Relaxed point defects in BSe (P-3m1)

Each is one defect in a periodic cell, named by the atoms that it adds and removes. Nearby atoms may have rearranged, and its site needn't be the most stable one. Unless it was free, the lattice is the bulk crystal's, which may come from another functional.

One B vacancy (B23Se24, charge -1), relaxed in r2SCAN+rVV10:
47
Lattice="6.5122 0 -7.1677 -3.2561 5.6397 -7.1677 3.2561 5.6397 7.1677" pbc="T T T"
Se 3.213 3.817 -9.001
Se 1.625 6.606 -8.926
Se 4.903 6.654 -8.912
B 4.835 2.882 -8.124
B 0.01 5.642 -7.975
B 3.264 5.658 -8.024
B 4.874 8.493 -7.893
B 4.89 2.788 -6.452
B 1.635 2.792 -6.323
B -0.011 5.584 -6.289
B 3.263 5.59 -6.343
B 6.511 5.637 -6.335
B 1.621 8.433 -6.317
B 4.836 8.466 -6.217
Se 6.511 1.546 -5.985
Se 3.29 1.854 -5.45
Se 4.921 4.623 -5.459
Se 1.66 4.668 -5.42
Se 3.225 7.435 -5.388
Se -0.032 7.497 -5.436
Se 6.512 7.487 -5.365
Se -1.54 4.639 -5.31
Se 4.792 10.273 -5.304
Se 1.65 0.984 -1.772
Se 0.006 3.818 -1.83
Se 3.3 3.816 -1.821
Se 4.89 6.6 -1.751
Se 8.124 6.621 -1.773
Se 6.533 3.769 -1.731
Se 1.611 6.653 -1.737
Se 3.233 9.414 -1.727
Se 0.002 9.588 -1.428
B 1.68 2.879 -0.945
B 4.888 2.83 -0.833
B 6.507 5.639 -0.81
B 0.001 5.668 -0.849
B 3.251 5.657 -0.846
B 4.882 8.474 -0.839
B 1.644 8.496 -0.72
B 1.622 2.786 0.727
B 3.248 5.589 0.835
B 6.524 5.578 0.876
B 1.674 8.465 0.955
Se 1.588 4.623 1.718
Se 4.853 4.668 1.754
Se 3.288 7.437 1.785
B 3.259 5.976 6.49

One B vacancy (B23Se24, charge -3), loosely relaxed in r2SCAN+rVV10:
47
Lattice="6.5122 0 -7.1677 -3.2561 5.6397 -7.1677 3.2561 5.6397 7.1677" pbc="T T T"
Se 1.664 6.606 -8.971
Se 3.262 3.742 -8.936
Se 4.93 6.624 -8.93
B 3.257 5.678 -8.095
B 4.923 2.804 -8.045
B 4.931 8.494 -7.981
B -2.096 5.812 -6.678
B 1.605 2.807 -6.381
B 4.937 2.763 -6.375
B 3.217 5.624 -6.423
B 1.653 8.441 -6.352
B 6.469 5.644 -6.34
B 4.881 8.509 -6.296
B -0.458 5.76 -6.13
Se 6.664 1.803 -5.554
Se 1.47 4.75 -5.624
Se 3.265 7.455 -5.452
Se 3.277 1.883 -5.426
Se 4.855 4.642 -5.444
Se 6.48 7.464 -5.389
Se -0.008 7.623 -5.342
Se 4.797 10.293 -5.31
Se -1.735 4.484 -5.049
Se 1.585 1.128 -2.16
Se 0.023 3.824 -1.759
Se 3.326 3.776 -1.806
Se 0.095 9.389 -1.753
Se 3.251 9.358 -1.754
Se 6.571 3.793 -1.73
Se 4.949 6.549 -1.75
Se 1.649 6.584 -1.711
Se 8.237 6.516 -1.646
B 1.684 2.804 -0.956
B 4.934 2.767 -0.872
B 3.298 5.615 -0.864
B 4.842 8.439 -0.89
B 6.556 5.619 -0.782
B -0.003 5.653 -0.843
B 1.701 8.463 -0.788
B 1.678 2.877 0.754
B 3.268 5.62 0.812
B 6.527 5.598 0.895
B 1.629 8.427 0.91
Se 1.609 4.715 1.701
Se 3.281 7.458 1.739
Se 4.854 4.677 1.755
B 3.593 5.657 6.197

One B vacancy (B23Se24, charge -2, atomic moments summing to 0.6 μB), loosely relaxed in r2SCAN+rVV10:
47
Lattice="6.5122 0 -7.1677 -3.2561 5.6397 -7.1677 3.2561 5.6397 7.1677" pbc="T T T"
Se 3.217 3.792 -8.985
Se 1.62 6.593 -8.926
Se 4.877 6.596 -8.935
B 4.842 2.873 -8.067
B 0.004 5.636 -7.976
B 3.256 5.632 -8.026
B 4.91 8.456 -7.978
B 4.891 2.847 -6.392
B 1.633 2.806 -6.329
B -0.011 5.59 -6.298
B 3.256 5.612 -6.345
B 6.513 5.653 -6.338
B 1.621 8.445 -6.324
B 4.859 8.478 -6.298
Se 6.51 1.733 -5.797
Se 3.279 1.863 -5.438
Se -1.569 4.65 -5.38
Se 1.655 4.677 -5.414
Se 4.898 4.683 -5.432
Se -0.023 7.503 -5.431
Se 3.242 7.467 -5.422
Se 6.512 7.513 -5.406
Se 4.822 10.286 -5.372
Se 0.004 3.792 -1.796
Se 3.298 3.792 -1.801
Se 1.638 6.595 -1.76
Se 4.895 6.59 -1.75
Se 1.613 0.966 -1.675
Se 6.534 3.766 -1.745
Se 8.156 6.604 -1.677
Se 0.003 9.388 -1.697
Se 3.234 9.407 -1.745
B 1.67 2.871 -0.888
B 0.001 5.651 -0.855
B 4.896 2.822 -0.84
B 3.259 5.633 -0.847
B 6.514 5.635 -0.805
B 1.609 8.458 -0.807
B 4.876 8.466 -0.845
B 0.002 0.286 -0.472
B 1.62 2.846 0.785
B 3.256 5.613 0.834
B 6.522 5.585 0.873
B 1.653 8.476 0.873
Se 1.613 4.684 1.746
Se 4.857 4.676 1.763
Se 3.273 7.47 1.753

One Se vacancy (B24Se23, charge -2), loosely relaxed in r2SCAN+rVV10:
47
Lattice="6.5122 0 -7.1677 -3.2561 5.6397 -7.1677 3.2561 5.6397 7.1677" pbc="T T T"
B 3.253 5.743 -13.503
Se 3.27 3.735 -8.857
Se 1.636 6.57 -8.9
Se 4.865 6.602 -8.937
B 4.999 2.828 -8.087
B 0.003 5.648 -7.966
B 3.269 5.62 -7.979
B 4.88 8.468 -7.991
B 5.682 3.02 -6.561
B 6.509 5.635 -6.365
B 1.665 2.752 -6.252
B 3.284 5.582 -6.302
B 0.011 5.67 -6.282
B 1.588 8.389 -6.256
B 4.899 8.463 -6.314
Se 1.639 4.644 -5.397
Se 4.956 4.628 -5.44
Se -1.678 4.781 -5.426
Se 3.319 7.488 -5.398
Se 6.511 7.525 -5.442
Se 4.928 10.418 -5.422
Se 3.221 1.821 -5.327
Se 0.029 7.458 -5.333
Se -0.005 3.849 -2.063
Se 1.624 0.935 -1.78
Se 1.651 6.599 -1.76
Se 8.134 6.571 -1.779
Se 3.241 3.731 -1.687
Se 6.491 3.766 -1.718
Se 4.872 6.566 -1.717
Se -0.003 9.405 -1.746
Se 3.276 9.402 -1.71
B 1.508 2.828 -0.919
B 0 5.63 -0.908
B 4.879 2.782 -0.769
B 3.241 5.61 -0.799
B 6.506 5.647 -0.789
B 4.893 8.422 -0.765
B 1.628 8.468 -0.822
B 0.822 3.02 0.605
B 3.224 5.581 0.878
B 6.497 5.667 0.896
B 1.61 8.465 0.855
Se 1.549 4.627 1.733
Se 4.874 4.638 1.778
Se 3.19 7.488 1.78
B 3.255 5.695 6.344

One Se vacancy (B24Se23, charge -4), loosely relaxed in r2SCAN+rVV10:
47
Lattice="6.5122 0 -7.1677 -3.2561 5.6397 -7.1677 3.2561 5.6397 7.1677" pbc="T T T"
B 3.336 5.803 -13.034
Se 4.853 6.493 -8.951
Se 1.628 6.549 -8.939
Se 3.237 3.747 -8.591
B -0.084 5.644 -8.073
B 4.934 8.413 -8.064
B 3.195 5.686 -7.969
B 5.604 2.194 -7.52
B 4.366 3.058 -6.903
B 6.749 1.605 -6.452
B -0.064 5.627 -6.367
B 6.499 5.57 -6.407
B 1.614 8.441 -6.376
B 4.884 8.429 -6.387
B 1.485 2.769 -6.306
B 3.216 5.71 -6.297
Se 3.232 1.913 -5.585
Se 4.824 4.621 -5.585
Se -0.021 7.496 -5.478
Se 4.92 10.361 -5.478
Se 1.571 4.683 -5.417
Se 6.467 7.441 -5.447
Se 3.245 7.565 -5.404
Se -1.604 4.644 -5.303
Se 1.791 0.983 -2.042
Se 3.379 3.81 -1.865
Se 8.083 6.581 -1.86
Se 0.058 3.646 -1.761
Se 6.55 3.727 -1.803
Se 1.625 6.532 -1.774
Se 4.847 6.596 -1.751
Se 3.182 9.376 -1.77
Se -0.006 9.357 -1.743
B 1.8 2.768 -1.058
B 4.923 2.809 -0.897
B 0.007 5.542 -0.911
B 3.255 5.61 -0.879
B 6.579 5.655 -0.925
B 1.534 8.431 -0.849
B 4.757 8.462 -0.816
B 1.601 2.59 0.605
B 3.195 5.571 0.801
B 6.532 5.648 0.752
B 1.584 8.424 0.833
Se 1.561 4.536 1.635
Se 4.874 4.683 1.696
Se 3.155 7.437 1.779

One Se vacancy (B24Se23, charge -1, atomic moments summing to 0.5 μB), relaxed in r2SCAN+rVV10:
47
Lattice="6.5122 0 -7.1677 -3.2561 5.6397 -7.1677 3.2561 5.6397 7.1677" pbc="T T T"
B 3.253 5.536 -13.516
Se 3.27 3.738 -8.867
Se 1.625 6.574 -8.903
Se 4.857 6.606 -8.94
B 4.979 2.83 -8.067
B 0.002 5.64 -7.969
B 3.26 5.626 -7.987
B 4.871 8.464 -7.996
B 5.616 3.03 -6.524
B 6.508 5.704 -6.363
B 1.696 2.771 -6.267
B 3.27 5.6 -6.31
B 0.004 5.661 -6.286
B 1.562 8.412 -6.267
B 4.873 8.454 -6.313
Se 4.961 4.674 -5.451
Se 3.329 1.84 -5.376
Se -1.648 4.723 -5.405
Se 1.643 4.655 -5.392
Se -0.067 7.481 -5.375
Se 3.276 7.484 -5.39
Se 6.51 7.535 -5.422
Se 4.901 10.359 -5.401
Se -0.004 3.844 -1.981
Se 1.619 0.935 -1.759
Se 1.654 6.605 -1.77
Se 8.143 6.574 -1.76
Se -0.001 9.394 -1.759
Se 3.238 3.738 -1.695
Se 6.489 3.767 -1.725
Se 4.882 6.572 -1.725
Se 3.276 9.406 -1.726
B 1.528 2.828 -0.896
B 0 5.672 -0.9
B 4.871 2.791 -0.78
B 3.248 5.621 -0.81
B 6.507 5.64 -0.796
B 4.897 8.432 -0.779
B 1.639 8.463 -0.827
B 0.88 3.03 0.642
B 3.239 5.597 0.867
B 6.505 5.654 0.887
B 1.635 8.457 0.856
Se 1.542 4.672 1.72
Se 4.869 4.652 1.789
Se 3.236 7.486 1.778
B 3.254 5.657 6.338

One Se vacancy (B24Se23, charge -3, atomic moments summing to 0.5 μB), relaxed in r2SCAN+rVV10:
47
Lattice="6.5122 0 -7.1677 -3.2561 5.6397 -7.1677 3.2561 5.6397 7.1677" pbc="T T T"
B 3.327 5.74 -13.154
Se 4.854 6.517 -8.935
Se 1.628 6.553 -8.94
Se 3.247 3.747 -8.576
B -0.059 5.648 -8.063
B 4.934 8.427 -8.052
B 3.2 5.688 -7.958
B 5.613 2.205 -7.588
B 4.367 3.049 -6.914
B 6.771 1.607 -6.535
B -0.034 5.624 -6.366
B 6.49 5.566 -6.399
B 1.618 8.437 -6.372
B 4.878 8.425 -6.371
B 1.486 2.765 -6.298
B 3.211 5.706 -6.285
Se 3.236 1.902 -5.591
Se 4.822 4.603 -5.588
Se -0.021 7.49 -5.471
Se 4.904 10.354 -5.483
Se -1.61 4.635 -5.369
Se 1.575 4.676 -5.407
Se 6.47 7.44 -5.439
Se 3.24 7.56 -5.38
Se 1.754 0.979 -1.953
Se 3.376 3.813 -1.864
Se 8.075 6.595 -1.884
Se 0.059 3.65 -1.76
Se 6.55 3.733 -1.797
Se 1.615 6.538 -1.778
Se 3.192 9.387 -1.77
Se 4.841 6.6 -1.749
Se 0.001 9.386 -1.708
B 1.807 2.796 -1.027
B 4.919 2.811 -0.893
B 0 5.553 -0.903
B 3.249 5.615 -0.876
B 6.565 5.66 -0.937
B 1.549 8.419 -0.855
B 4.759 8.462 -0.81
B 1.612 2.651 0.642
B 6.51 5.641 0.74
B 3.194 5.562 0.804
B 1.589 8.393 0.83
Se 1.555 4.532 1.659
Se 4.873 4.678 1.698
Se 3.159 7.422 1.79

One interstitial B atom (B25Se24, charge +1), loosely relaxed in r2SCAN+rVV10:
49
Lattice="6.5122 0 -7.1677 -3.2561 5.6397 -7.1677 3.2561 5.6397 7.1677" pbc="T T T"
B 3.268 5.695 -13.466
Se 1.713 6.665 -9.071
Se 3.226 3.793 -8.865
Se 4.902 6.626 -8.93
B 0.095 5.741 -8.213
B 4.888 2.864 -7.991
B 3.258 5.696 -8.022
B 4.88 8.501 -8.009
B -0.038 5.714 -6.562
B 1.63 8.488 -6.39
B 1.603 2.859 -6.309
B 4.855 2.862 -6.304
B 6.484 5.637 -6.326
B 3.218 5.686 -6.343
B 4.865 8.487 -6.328
B -1.504 5 -6.128
Se 1.54 4.762 -5.485
Se -0.014 7.531 -5.534
Se 3.243 1.905 -5.398
Se 6.538 1.907 -5.445
Se 4.846 4.723 -5.404
Se 6.451 7.47 -5.398
Se 3.229 7.552 -5.419
Se 4.878 10.373 -5.427
Se -1.786 4.267 -4.451
Se 1.641 1.007 -1.868
Se -0.009 3.832 -1.76
Se 3.256 3.831 -1.807
Se 6.541 3.833 -1.788
Se 4.886 6.635 -1.767
Se 3.265 9.431 -1.784
Se 8.171 6.628 -1.692
Se 0.027 9.436 -1.739
Se 1.635 6.702 -1.645
B 1.639 2.868 -0.913
B 4.904 2.87 -0.912
B -0.001 5.689 -0.83
B 3.267 5.684 -0.84
B 6.505 5.683 -0.846
B 4.864 8.485 -0.816
B 1.646 8.626 -0.718
B 1.627 2.862 0.781
B 3.26 5.648 0.838
B 6.5 5.679 0.834
B 1.611 8.498 1.043
Se 1.621 4.705 1.736
Se 4.886 4.701 1.738
Se 3.274 7.498 1.797
B 3.356 5.654 6.289

One interstitial B atom (B25Se24, charge +3), loosely relaxed in r2SCAN+rVV10:
49
Lattice="6.5122 0 -7.1677 -3.2561 5.6397 -7.1677 3.2561 5.6397 7.1677" pbc="T T T"
B 3.244 5.619 -13.518
Se 4.886 6.593 -9
Se 3.262 3.735 -8.907
Se 1.596 6.596 -8.941
B 3.193 5.611 -8.064
B 4.891 8.527 -8.071
B 4.925 2.796 -7.98
B -0.022 5.637 -8.03
B 6.475 5.615 -6.369
B 3.26 5.672 -6.366
B 4.909 8.44 -6.373
B 1.609 2.82 -6.315
B 4.744 2.896 -6.294
B 0.012 5.628 -6.345
B 1.773 8.548 -6.296
Se 6.581 1.827 -5.409
Se 3.235 1.883 -5.356
Se 1.634 4.713 -5.426
Se 4.862 4.718 -5.403
Se -0.08 7.472 -5.4
Se 3.294 7.517 -5.401
Se 6.501 7.481 -5.414
Se 4.897 10.311 -5.43
Se -1.627 4.819 -5.332
B -1.628 6.595 -4.064
Se 1.629 0.945 -1.793
Se 0.007 3.737 -1.784
Se 3.263 3.768 -1.763
Se 4.887 6.587 -1.761
Se 8.143 6.587 -1.75
Se 0.023 9.429 -1.787
Se 3.261 9.41 -1.76
Se 6.482 3.787 -1.74
Se 1.662 6.604 -1.718
B 1.643 2.813 -0.883
B 0.055 5.603 -0.896
B 4.843 2.805 -0.811
B 3.291 5.634 -0.823
B 6.507 5.664 -0.825
B 4.871 8.443 -0.829
B 1.637 8.526 -0.826
B 1.623 2.834 0.803
B 1.632 8.23 0.832
B 3.274 5.603 0.857
B 6.521 5.658 0.857
Se 1.607 4.685 1.741
Se 4.904 4.701 1.814
Se 3.256 7.491 1.797
B 3.267 5.654 6.301

One interstitial B atom (B25Se24, charge -1), loosely relaxed in r2SCAN+rVV10:
49
Lattice="6.5122 0 -7.1677 -3.2561 5.6397 -7.1677 3.2561 5.6397 7.1677" pbc="T T T"
Se 3.275 3.727 -8.874
Se 1.643 6.558 -8.933
Se 4.882 6.549 -8.834
B -0.082 5.646 -8.252
B 4.905 2.797 -7.944
B 3.246 5.58 -7.93
B 4.857 8.428 -7.908
B -2.555 6.046 -6.668
B -0.7 6.038 -6.661
B 4.899 2.789 -6.268
B 1.613 8.403 -6.299
B 1.681 2.844 -6.245
B 3.219 5.57 -6.246
B 6.517 5.668 -6.23
B 4.824 8.479 -6.23
Se -1.634 4.677 -5.487
Se 3.284 1.808 -5.374
Se 6.558 1.88 -5.38
Se 4.913 4.677 -5.359
Se 3.222 7.448 -5.358
Se -0.038 7.511 -5.378
Se 6.48 7.546 -5.357
Se 1.698 4.634 -5.304
Se 4.8 10.28 -5.303
Se 1.627 0.529 -2.574
Se 8.132 6.583 -1.75
Se 3.218 3.726 -1.651
Se 6.504 3.72 -1.715
Se 1.62 6.542 -1.739
Se 4.885 6.553 -1.688
Se -0.038 9.325 -1.707
Se 3.286 9.323 -1.714
Se 0.041 3.735 -1.633
B 4.867 2.775 -0.805
B 0.011 5.619 -0.75
B 3.243 5.618 -0.779
B 6.525 5.586 -0.783
B 1.627 8.399 -0.82
B 4.907 8.429 -0.753
B 1.641 1.233 -0.715
B 1.637 2.911 -0.559
B 6.547 5.57 0.896
B 3.242 5.666 0.903
B 1.62 8.429 0.85
B 1.631 3.074 1.104
Se 4.85 4.654 1.732
Se 3.282 7.542 1.788
Se 1.635 4.874 1.972
B 3.338 5.649 6.086

One interstitial B atom (B25Se24, charge -3), loosely relaxed in r2SCAN+rVV10:
49
Lattice="6.5122 0 -7.1677 -3.2561 5.6397 -7.1677 3.2561 5.6397 7.1677" pbc="T T T"
Se 3.272 3.736 -8.854
Se 1.732 6.517 -8.902
Se 4.919 6.601 -8.816
B -0.064 5.633 -8.304
B 4.894 2.818 -7.949
B 3.29 5.607 -7.909
B 4.908 8.491 -7.905
B -0.794 6.054 -6.826
B -2.609 6.007 -6.58
B 4.921 2.796 -6.279
B 1.61 8.397 -6.341
B 1.689 2.832 -6.234
B 3.251 5.561 -6.235
B 6.526 5.669 -6.242
B 4.849 8.51 -6.219
Se -0.061 7.484 -5.505
Se 3.312 1.824 -5.393
Se -1.549 4.651 -5.412
Se 3.229 7.446 -5.38
Se 6.494 7.537 -5.358
Se 6.563 1.9 -5.344
Se 1.726 4.629 -5.297
Se 4.937 4.679 -5.349
Se 4.734 10.244 -5.18
Se 2.067 0.653 -2.725
Se 3.192 3.676 -1.671
Se 6.519 3.737 -1.712
Se -0.004 3.778 -1.679
Se 1.62 6.569 -1.715
Se 8.093 6.577 -1.666
Se 3.315 9.28 -1.717
Se 0.018 9.463 -1.685
Se 4.88 6.521 -1.648
B 1.302 1.147 -0.905
B 4.88 2.753 -0.838
B 0.01 5.644 -0.761
B 3.23 5.576 -0.779
B 1.643 8.448 -0.796
B 6.493 5.587 -0.748
B 4.902 8.409 -0.738
B 1.495 2.817 -0.625
B 6.543 5.549 0.932
B 3.246 5.635 0.898
B 1.643 8.459 0.881
B 1.603 3.04 1.032
Se 4.829 4.616 1.747
Se 3.293 7.507 1.805
Se 1.637 4.84 1.929
B 3.162 5.74 6.367

One interstitial B atom (B25Se24, charge -2, atomic moments summing to 0.6 μB), loosely relaxed in r2SCAN+rVV10:
49
Lattice="6.5122 0 -7.1677 -3.2561 5.6397 -7.1677 3.2561 5.6397 7.1677" pbc="T T T"
Se 3.272 3.73 -8.86
Se 1.685 6.537 -8.924
Se 4.894 6.58 -8.816
B -0.085 5.638 -8.288
B 4.9 2.816 -7.942
B 3.255 5.595 -7.917
B 4.882 8.463 -7.911
B -0.747 6.051 -6.765
B -2.575 6.036 -6.601
B 4.914 2.795 -6.268
B 1.613 8.4 -6.33
B 1.687 2.834 -6.23
B 3.234 5.567 -6.238
B 6.521 5.668 -6.239
B 4.84 8.491 -6.228
Se -0.048 7.497 -5.459
Se 3.303 1.814 -5.381
Se -1.569 4.668 -5.444
Se 3.226 7.451 -5.373
Se 6.493 7.541 -5.359
Se 6.567 1.9 -5.349
Se 1.73 4.622 -5.28
Se 4.927 4.68 -5.347
Se 4.767 10.258 -5.249
Se 1.893 0.584 -2.683
Se 3.194 3.692 -1.671
Se 6.511 3.729 -1.722
Se 0.011 3.765 -1.662
Se 4.885 6.537 -1.667
Se 1.619 6.56 -1.73
Se 8.121 6.584 -1.698
Se 3.312 9.294 -1.715
Se -0.001 9.415 -1.689
B 1.431 1.175 -0.823
B 4.869 2.763 -0.83
B 0.009 5.635 -0.759
B 3.235 5.591 -0.786
B 6.505 5.582 -0.77
B 1.643 8.428 -0.808
B 4.907 8.416 -0.738
B 1.548 2.858 -0.601
B 6.549 5.561 0.909
B 3.246 5.652 0.893
B 1.637 8.45 0.866
B 1.618 3.06 1.059
Se 4.843 4.633 1.725
Se 3.286 7.519 1.801
Se 1.64 4.86 1.943
B 3.187 5.674 6.323

One interstitial Se atom (B24Se25, charge -2), loosely relaxed in r2SCAN+rVV10:
49
Lattice="6.5122 0 -7.1677 -3.2561 5.6397 -7.1677 3.2561 5.6397 7.1677" pbc="T T T"
B 3.235 5.651 -13.542
Se 4.878 6.56 -10.694
Se 3.226 3.825 -8.989
Se 1.667 6.581 -8.971
Se 4.887 6.592 -8.203
B 4.86 2.857 -8.093
B 0.018 5.624 -8.063
B 3.167 5.599 -7.881
B 4.894 8.558 -7.876
B 1.622 2.833 -6.371
B 4.863 2.844 -6.435
B 0.003 5.614 -6.389
B 1.655 8.476 -6.442
B 3.196 5.615 -6.214
B 6.566 5.613 -6.224
B 4.885 8.516 -6.21
Se 3.255 1.893 -5.487
Se 6.496 1.896 -5.513
Se -1.637 4.649 -5.526
Se 0.038 7.519 -5.537
Se 1.545 4.654 -5.351
Se 4.882 4.656 -5.392
Se 3.213 7.539 -5.38
Se 6.555 7.522 -5.387
Se 4.89 10.438 -5.326
Se 1.625 0.937 -1.785
Se -0.012 3.805 -1.805
Se 3.271 3.764 -1.824
Se 6.567 3.768 -1.834
Se 1.595 6.534 -1.841
Se 4.894 6.576 -1.78
Se 8.135 6.607 -1.827
Se -0.019 9.376 -1.806
Se 3.254 9.386 -1.827
B 1.614 2.847 -0.891
B 4.929 2.835 -0.934
B 3.24 5.622 -0.89
B 6.54 5.636 -0.88
B 1.612 8.404 -0.938
B 4.893 8.482 -0.882
B 0.087 5.585 -0.725
B 1.624 8.409 0.721
B 1.634 2.835 0.775
B 3.248 5.617 0.795
B 6.544 5.654 0.803
Se 4.9 4.693 1.678
Se 3.243 7.495 1.676
Se 1.706 4.645 1.813
B 3.24 5.631 6.286

B in place of one Se atom (B25Se23, charge -1), loosely relaxed in r2SCAN+rVV10:
48
Lattice="6.5122 0 -7.1677 -3.2561 5.6397 -7.1677 3.2561 5.6397 7.1677" pbc="T T T"
B 3.257 5.827 -13.45
Se 3.258 3.759 -8.905
Se 1.637 6.584 -8.922
Se 4.878 6.589 -8.921
B 4.903 2.808 -7.999
B 0.004 5.635 -8.001
B 3.259 5.633 -7.991
B 4.882 8.461 -7.992
B 5.051 2.732 -6.301
B 1.655 2.815 -6.306
B -0.002 5.649 -6.316
B 3.278 5.629 -6.31
B 6.505 5.641 -6.319
B 1.598 8.454 -6.307
B 4.887 8.49 -6.311
B 6.509 1.874 -6.008
Se 3.301 1.874 -5.41
Se -1.638 4.739 -5.409
Se 1.635 4.696 -5.395
Se 4.912 4.663 -5.41
Se -0.047 7.512 -5.409
Se 3.258 7.519 -5.399
Se 6.508 7.523 -5.392
Se 4.896 10.377 -5.411
Se 1.638 0.942 -1.772
Se 0.002 3.77 -1.778
Se 6.503 3.753 -1.753
Se 8.136 6.576 -1.768
Se 3.25 3.757 -1.74
Se 1.626 6.585 -1.748
Se 4.876 6.576 -1.742
Se 0.003 9.408 -1.724
Se 3.259 9.396 -1.742
B 1.608 2.807 -0.826
B 4.878 2.812 -0.82
B -0.004 5.637 -0.836
B 3.249 5.63 -0.82
B 6.511 5.633 -0.834
B 1.63 8.457 -0.816
B 4.889 8.45 -0.818
B 1.457 2.729 0.872
B 3.23 5.625 0.86
B 6.515 5.647 0.851
B 1.623 8.488 0.864
Se 1.59 4.662 1.751
Se 4.878 4.696 1.77
Se 3.256 7.514 1.773
B 3.261 5.665 6.351

B in place of one Se atom (B25Se23, charge -3), loosely relaxed in r2SCAN+rVV10:
48
Lattice="6.5122 0 -7.1677 -3.2561 5.6397 -7.1677 3.2561 5.6397 7.1677" pbc="T T T"
B 3.256 5.862 -13.453
Se 3.209 3.787 -8.954
Se 1.631 6.594 -8.907
Se 4.874 6.585 -8.912
B 0.005 5.636 -7.995
B 3.252 5.612 -7.999
B 4.907 8.458 -7.998
B 4.968 2.765 -7.95
B 5.083 2.711 -6.287
B 1.653 2.822 -6.316
B -0.013 5.649 -6.316
B 3.295 5.615 -6.326
B 6.509 5.635 -6.321
B 1.6 8.459 -6.319
B 4.888 8.495 -6.318
B 6.51 1.873 -5.965
Se 3.282 1.875 -5.41
Se -1.63 4.734 -5.402
Se 1.641 4.696 -5.404
Se 4.899 4.677 -5.416
Se -0.03 7.517 -5.419
Se 3.263 7.532 -5.421
Se 6.507 7.523 -5.406
Se 4.885 10.371 -5.405
Se 3.299 3.788 -1.78
Se 0.004 9.328 -1.806
Se 1.625 0.937 -1.745
Se -0.001 3.752 -1.736
Se 6.516 3.755 -1.747
Se 1.633 6.585 -1.734
Se 4.882 6.591 -1.727
Se 8.143 6.575 -1.731
Se 3.256 9.396 -1.739
B 1.557 2.77 -0.792
B 4.869 2.835 -0.834
B 3.255 5.612 -0.823
B 6.507 5.628 -0.821
B -0.003 5.652 -0.835
B 1.605 8.46 -0.824
B 4.9 8.476 -0.831
B 1.425 2.705 0.87
B 3.211 5.612 0.851
B 6.525 5.648 0.857
B 1.62 8.494 0.856
Se 3.247 7.537 1.746
Se 1.608 4.669 1.756
Se 4.864 4.694 1.766
B 3.259 5.709 6.386

B in place of one Se atom (B25Se23, charge -2, atomic moments summing to 0.5 μB), loosely relaxed in r2SCAN+rVV10:
48
Lattice="6.5122 0 -7.1677 -3.2561 5.6397 -7.1677 3.2561 5.6397 7.1677" pbc="T T T"
B 3.255 5.85 -13.465
Se 3.246 3.771 -8.926
Se 1.63 6.589 -8.908
Se 4.886 6.591 -8.918
B 4.919 2.8 -7.978
B -0.001 5.637 -7.991
B 3.262 5.629 -7.996
B 4.895 8.464 -7.994
B 5.071 2.716 -6.302
B 1.652 2.807 -6.308
B -0.008 5.649 -6.308
B 3.287 5.622 -6.317
B 6.508 5.631 -6.311
B 1.6 8.448 -6.314
B 4.885 8.49 -6.312
B 6.511 1.874 -5.95
Se 3.294 1.871 -5.414
Se -1.64 4.734 -5.409
Se 1.641 4.687 -5.408
Se 4.902 4.662 -5.413
Se -0.039 7.514 -5.413
Se 3.26 7.518 -5.408
Se 6.509 7.522 -5.405
Se 4.892 10.37 -5.413
Se 1.63 0.939 -1.763
Se 0.001 3.768 -1.77
Se 3.264 3.773 -1.76
Se 8.139 6.582 -1.764
Se 0.003 9.385 -1.774
Se 6.515 3.764 -1.745
Se 1.627 6.59 -1.742
Se 4.881 6.591 -1.732
Se 3.252 9.4 -1.746
B 1.597 2.799 -0.812
B 4.875 2.826 -0.828
B -0.001 5.636 -0.827
B 3.251 5.626 -0.821
B 6.515 5.64 -0.822
B 1.617 8.465 -0.819
B 4.892 8.467 -0.822
B 1.438 2.715 0.862
B 3.223 5.62 0.857
B 6.516 5.643 0.86
B 1.623 8.492 0.861
Se 1.605 4.661 1.756
Se 4.866 4.684 1.767
Se 3.247 7.518 1.765
B 3.256 5.665 6.363

Se in place of one B atom (B23Se25, charge +1), loosely relaxed in r2SCAN+rVV10:
48
Lattice="6.5122 0 -7.1677 -3.2561 5.6397 -7.1677 3.2561 5.6397 7.1677" pbc="T T T"
Se 3.258 5.499 -13.592
Se 3.254 3.753 -8.961
Se 1.629 6.55 -8.925
Se 4.89 6.598 -8.916
B 4.884 2.815 -8.053
B 0.009 5.588 -7.984
B 3.269 5.618 -8.031
B 4.861 8.471 -7.967
B 4.863 2.807 -6.367
B 3.287 5.569 -6.36
B 1.643 2.771 -6.343
B 0.059 5.569 -6.288
B 6.511 5.644 -6.327
B 1.613 8.409 -6.345
B 4.831 8.434 -6.272
Se 3.266 1.826 -5.423
Se 6.511 1.966 -5.389
Se 1.725 4.638 -5.439
Se 4.899 4.677 -5.424
Se 3.227 7.428 -5.423
Se -0.004 7.468 -5.407
Se 6.505 7.512 -5.38
Se -1.232 4.486 -5.09
Se 4.499 10.137 -5.123
Se 1.709 0.969 -1.874
Se 8.06 6.614 -1.889
Se 3.255 3.747 -1.797
Se 6.506 3.737 -1.766
Se 0.011 3.766 -1.766
Se 1.62 6.601 -1.75
Se 4.88 6.554 -1.77
Se 0 9.36 -1.807
Se 3.252 9.376 -1.744
B 1.637 2.81 -0.874
B 4.871 2.786 -0.856
B 3.244 5.616 -0.874
B 4.896 8.425 -0.854
B 0.002 5.643 -0.839
B 6.501 5.594 -0.84
B 1.646 8.469 -0.784
B 1.656 2.802 0.812
B 3.227 5.569 0.798
B 6.452 5.574 0.856
B 1.676 8.435 0.913
Se 4.794 4.639 1.717
Se 1.617 4.68 1.74
Se 3.286 7.422 1.742
B 3.25 5.707 5.923
